Relaxed structures: amorphous In56Sn37Ge7 oxide

A learned potential made each cell by melting and quenching, and DFT then relaxed it at 0 K.

A cell of the glass, with its volume free (Ge2In20O62Sn14), relaxed in r2SCAN+rVV10:
98
Lattice="10.8265 0 0 0 10.8265 0 0 0 10.8265" pbc="T T T"
O 4.946 0.849 0.374
In 3.655 2.541 0.474
O 7.03 6.915 0.521
O 4.001 5.91 0.599
O 2.357 0.65 0.714
Sn 0.581 4.708 0.721
O 2.715 8.265 0.707
In 6.86 -0.001 0.781
In 8.437 3.161 0.787
O 10.28 7.463 0.796
Sn 0.466 1.224 0.855
O 1.61 3.01 0.89
O 5.433 9.209 1.185
O 8.124 9.302 1.518
O 9.608 4.914 1.647
O 0.119 10.088 1.629
In 3.628 10.172 1.551
O 9.886 2.035 2.001
O 1.626 5.857 2.028
O 7.245 4.34 2.218
Sn 3.364 6.959 2.193
Sn 6.663 8.002 2.181
O 4.265 3.375 2.356
O 7.143 1.175 2.519
Sn 9.786 8.623 2.467
O 5.256 6.605 3.013
O 8.368 7.13 2.985
Ge 8.531 5.353 3.149
O 3.405 8.828 3.156
O 3.794 0.893 3.481
In 8.945 0.968 3.51
Sn 5.638 4.416 3.543
O 1.231 3.719 3.582
O 0.374 7.721 3.605
Sn 2.917 2.684 3.935
Sn 0.938 5.771 3.926
O 6.337 9.236 3.875
In 5.768 0.824 4.014
O 9.276 9.821 4.085
O 1.087 10.691 4.215
O 9.877 5.064 4.284
O 2.737 6.743 4.308
O 7.212 5.321 4.511
Sn 1.798 8.896 4.482
O 6.218 2.827 4.705
O 3.981 4.244 4.714
In 4.895 8.253 4.989
O 9.68 1.801 5.267
O 7.243 0.665 5.475
In 0.048 3.437 5.453
O 1.914 2.249 5.644
In 7.797 9.424 5.562
O 3.29 9.218 5.786
In 10.815 0.073 5.94
O 1.172 5.275 5.893
O 8.471 7.414 5.992
O 5.326 6.55 6.086
In 3.468 5.587 6.181
O 0.672 8.601 6.28
Sn 7.172 2.488 6.479
Sn 7.213 5.895 6.53
O 6.032 9.128 6.647
O 8.501 4.27 6.691
O 9.202 10.106 7.067
O 6.053 4.208 7.359
In 9.841 8.011 7.453
O 1.32 0.193 7.556
O 5.505 1.786 7.609
O 3.233 4.006 7.624
In 2.323 9.16 7.604
In 1.943 2.123 7.724
O 0.249 3.443 7.685
O 2.692 6.767 7.738
O 8.44 2.055 8.009
In 1.081 5.436 8.008
Ge 4.738 3.308 8.282
O 7.334 6.916 8.385
O 9.935 5.971 8.517
Sn 5.923 8.392 8.467
Sn 9.222 3.868 8.595
O 4.091 9.385 8.787
In 8.78 0.158 9.002
In 4.92 0.415 9.129
O 3.443 1.958 9.133
O 4.874 6.865 9.212
O 1.395 8.219 9.203
O 9.345 8.752 9.362
O 6.742 10.063 9.352
Sn 2.986 7.056 9.904
O 10.691 0.399 9.969
O 5.061 3.662 10.007
O 7.892 4.631 10.008
O 1.626 5.492 10.025
In 8.781 6.845 10.23
O 10.249 3.468 10.319
In 5.895 5.486 10.447
O 7.993 1.39 10.599
In 0.277 9.159 10.575

A cell of the glass, with its volume free (Ge2In22O65Sn14), relaxed in r2SCAN+rVV10:
103
Lattice="11.0094 0 0 0 11.0094 0 0 0 11.0094" pbc="T T T"
O 3.735 1.075 0.018
Sn 9.762 6.691 0.088
O 0.773 1.828 0.317
O 2.579 8.947 0.271
O 0.012 10.157 0.269
O 5.617 3.181 0.539
In 6.939 4.699 0.453
O 8.847 8.487 0.519
In 2.002 0.02 0.567
In 3.564 3.13 0.71
O 0.692 6.924 0.738
Sn 4.462 8.008 0.651
In 5.641 1.122 0.999
O 5.992 6.689 0.952
Sn 0.157 3.494 1.181
O 5.731 9.629 1.27
O 8.588 5.988 1.547
Ge 9.755 9.95 1.497
O 8.098 10.611 1.501
O 2.079 4.081 1.597
O 9.267 2.969 1.789
Sn 1.474 8.216 2.044
O 3.499 7.75 2.43
O 10.458 8.653 2.493
O 10.255 0.404 2.636
O 4.208 2.016 2.552
O 1.896 10.261 2.607
O 6.815 4.627 2.744
O 6.736 1.465 2.771
In 6.863 6.763 2.833
O 0.09 4.57 2.941
In 9.055 4.661 3.081
In 6.671 10.31 3.204
In 8.753 1.667 3.407
In 5.665 3.185 3.731
In 1.99 4.041 3.721
O 7.604 8.517 3.777
O 1.783 1.874 3.949
Sn 0.681 0.197 4.041
O 1.322 7.647 3.958
O 3.995 4.537 4.1
O 4.76 10.145 4.151
In 3.616 0.899 4.254
In 3.312 8.579 4.415
O 8.79 6.278 4.524
In 10.251 7.947 4.485
O 5.617 7.057 4.645
O 8.626 3.426 4.719
O 7.78 0.31 4.851
O 10.505 9.941 4.973
O 2.225 10.379 5.338
O 10.468 1.464 5.407
O 5.098 1.891 5.389
O 1.383 4.402 5.661
O 6.281 4.534 5.741
Sn 4.521 5.671 5.676
Sn 7.048 8.063 5.711
O 3.077 7.026 5.8
Sn 8.463 4.935 6.071
Sn 9.271 0.013 6.21
O 10.694 7.466 6.446
O 8.552 9.145 6.4
In 5.862 0.365 6.558
In 1.244 6.236 6.597
O 5.789 9.274 6.636
In 0.438 2.88 6.692
O 7.671 6.614 6.985
O 2.028 1.602 7.149
O 4.026 4.295 7.155
O 10.173 4.752 7.252
Sn 1.794 10.58 7.386
O 7.789 0.787 7.491
Sn 5.911 3.642 7.572
O 7.885 3.758 7.616
O 4.856 6.761 7.73
O 10.688 10.456 7.711
O 3.947 10.827 7.677
In 9.675 8.453 7.996
O 2.204 8.688 8.07
In 4.324 8.784 8.097
O 5.602 1.86 8.298
O 10.444 2.389 8.514
O 1.881 5.871 8.501
In 3.438 1.575 8.874
In 6.693 6.797 8.908
Sn 3.719 5.292 8.969
Sn 9.367 4.005 9.056
O 7.837 8.524 9.053
Ge 7.592 1.205 9.245
O 5.757 4.859 9.275
O 1.772 0.189 9.379
O 10.607 7.361 9.405
In 10.756 0.707 9.727
O 3.183 3.493 9.685
O 8.802 0.021 9.849
In 1.636 7.529 9.847
O 8.254 5.64 9.918
O 5.437 8.51 9.903
O 8.024 2.74 10.011
O 6.347 0.292 10.176
O 3.496 6.576 10.51
O 10.499 4.649 10.664
Sn 7.308 9.562 10.727

A cell of the glass, with its volume free (Ge3In20O62Sn13), relaxed in r2SCAN+rVV10:
98
Lattice="10.8177 0 0 0 10.8177 0 0 0 10.8177" pbc="T T T"
In 10.248 10.007 0.171
O 5.771 3.648 0.291
Sn 7.568 7.603 0.312
O 3.34 9.592 0.298
O 3.738 1.701 0.351
Sn 2.267 0.471 0.707
O 9.483 1.224 0.829
In 9.836 5.286 0.949
O 8.514 9.256 1.114
O 5.689 7.824 1.208
In 3.103 3.525 1.445
In 7.479 0.261 1.585
O 1.513 2.151 1.649
O 0.794 10.247 1.68
O 4.09 5.641 1.849
O 8.204 6.51 1.848
Ge 6.132 3.258 1.932
Sn 2.035 6.514 1.912
Sn 4.352 9.252 2.035
O 0.045 6.728 2.188
Sn 10.514 2.011 2.314
O 7.455 2.198 2.334
O 5.633 10.748 2.384
O 9.9 3.881 2.706
O 1.81 4.695 2.717
O 3.128 0.048 2.801
O 4.616 2.806 2.751
O 2.675 8.141 2.805
O 6.726 4.596 2.903
In 5.776 6.437 3.063
In 9.101 7.9 3.175
O 8.066 9.919 3.723
O 4.972 8.392 3.765
In 1.402 10.241 3.783
O 10.733 0.98 3.928
In 4.55 1.162 4.022
In 8.207 3.635 4.029
O 7.341 7.215 4.261
O 10.456 9.07 4.338
In 0.536 4.864 4.387
O 8.021 1.82 4.907
O 4.636 5.908 4.857
O 9.899 6.618 4.981
In 3.383 7.591 4.975
In 6.522 9.175 4.951
In 9.205 0.122 5.176
O 1.578 6.515 5.171
O 5.435 0.037 5.5
O 1.415 3.202 5.524
O 9.855 3.858 5.499
Ge 0.403 7.871 5.493
O 1.873 9.038 5.454
O 2.905 0.809 5.645
O 4.744 2.895 5.625
O 7.189 4.398 5.773
In 8.064 6.394 6.069
Sn 5.193 4.722 6.322
O 4.469 8.461 6.533
O 10.73 0.929 6.56
Ge 10.762 2.768 6.636
Sn 2.987 2.606 6.661
O 7.342 8.322 6.71
In 7.5 2.348 6.799
O 7.827 0.294 6.982
Sn 4.044 10.487 6.99
O 10.503 8.435 7.07
O 3.454 4.464 7.441
O 6.237 5.949 7.575
O 9.37 2.854 7.903
O 8.984 5.84 7.902
O 4.025 1.506 8.041
O 1.216 2.98 8.036
Sn 5.803 7.93 7.994
O 2.497 9.837 8.126
In 0.498 10.417 8.089
O 1.238 6.314 8.227
O 6.444 3.297 8.336
O 5.494 9.975 8.357
Sn 10.338 7.18 8.672
Sn 7.45 10.447 8.799
Sn 7.673 4.756 9.044
Sn 1.923 4.676 9.07
O 4.346 7.279 9.178
O 9.409 10.657 9.173
O 7.34 8.499 9.356
In 2.602 8.314 9.568
O 0.491 8.731 9.629
In 5.155 2.103 9.738
In 10.218 2.423 9.834
O 0.891 0.767 9.977
O 3.456 4.173 10.194
O 6.69 6.013 10.217
O 6.793 0.778 10.308
O 9.401 6.873 10.374
O 8.722 3.897 10.495
O 0.526 4.184 10.487
In 4.658 5.871 10.681
O 2.298 6.586 10.773

A cell of the glass, with its volume free (Ge2In20O62Sn14), relaxed in r2SCAN+rVV10:
98
Lattice="10.8614 0 0 0 10.8614 0 0 0 10.8614" pbc="T T T"
O 5.26 1.692 0.198
O 4.745 4.279 0.337
Sn 0.577 1.016 0.404
In 3.31 2.727 0.61
In 10.85 4.302 0.565
O 9.042 5.297 0.821
Sn 8.296 7.161 0.776
O 4.223 7.66 0.801
O 6.962 8.894 0.817
O 2.097 5.057 0.855
In 6.504 3.16 0.97
O 9.644 8.78 1.133
Sn 8.375 10.344 1.106
O 1.372 10.058 1.345
Sn 5.02 5.927 1.354
O 9.751 0.873 1.466
O 1.272 2.528 1.62
O 0.891 7.243 1.719
In 5.006 9.443 1.715
Ge 0.324 8.818 2
O 7.981 2.836 2.386
O 6.178 4.937 2.65
O 4.106 2.711 2.718
O 0.055 4.684 2.661
Sn 1.723 5.841 2.781
O 8.233 6.905 2.777
O 5.479 0.201 2.896
O 3.726 6.081 2.922
In 8.728 4.79 2.969
O 8.161 10.495 3.076
O 5.556 8.362 3.514
Sn 8.861 1.493 3.619
In 0.847 2.833 3.712
O 0.13 9.204 3.703
O 2.887 9.835 3.696
O 10.781 0.918 3.974
In 4.52 4.322 4.05
Sn 4.17 1.145 4.055
O 2.166 4.393 4.289
Ge 1.311 10.608 4.279
O 9.66 3.243 4.449
In 6.876 6.866 4.359
O 2.248 1.331 4.461
O 1.879 7.058 4.549
In 3.734 8 4.477
In 6.693 10.104 4.532
O 7.734 5.043 4.903
O 7.497 1.186 5.07
O 10.4 6.141 5.076
O 5.089 6.003 5.217
O 4.811 2.652 5.398
O 4.867 10.666 5.528
In 10.844 8.159 5.638
O 7.505 8.477 5.594
Sn 1.45 5.539 5.907
O 1.078 9.966 5.909
Sn 9.296 4.714 6.096
In 6.653 2.483 6.481
O 4.207 8.056 6.53
O 0.275 4.119 6.654
O 3.068 4.928 6.885
Sn 4.686 6.087 7.201
O 1.053 7.018 7.207
O 1.997 1.866 7.342
O 8.227 3.567 7.35
Sn 4.264 9.951 7.282
O 9.89 8.764 7.47
In 7.863 8.238 7.642
In 0.798 0.096 7.734
O 10.186 1.552 7.737
In 3.717 2.915 7.69
O 5.503 4.17 7.708
O 8.993 6.097 7.653
O 6.995 1.236 8.081
O 6.389 6.775 8.11
O 4.435 0.932 8.168
O 2.543 9.712 8.177
In 0.709 3.102 8.4
O 6.023 9.456 8.395
Sn 10.547 7.174 8.725
In 7.344 4.992 8.796
In 8.696 1.921 9.076
O 3.956 6.591 9.068
O 2.608 3.79 9.399
O 0.327 5.272 9.44
Sn 5.818 0.499 9.572
O 8.804 7.647 9.717
Sn 2.294 5.811 9.845
O 0.305 10.505 9.762
O 1.358 7.664 9.903
In 5.446 7.95 9.86
O 7.632 3.454 10.094
O 10.54 2.617 10.222
In 2.3 9.665 10.232
O 7.72 0.422 10.382
O 4.54 9.892 10.518
O 2.458 1.046 10.561
O 6.549 6.364 10.854
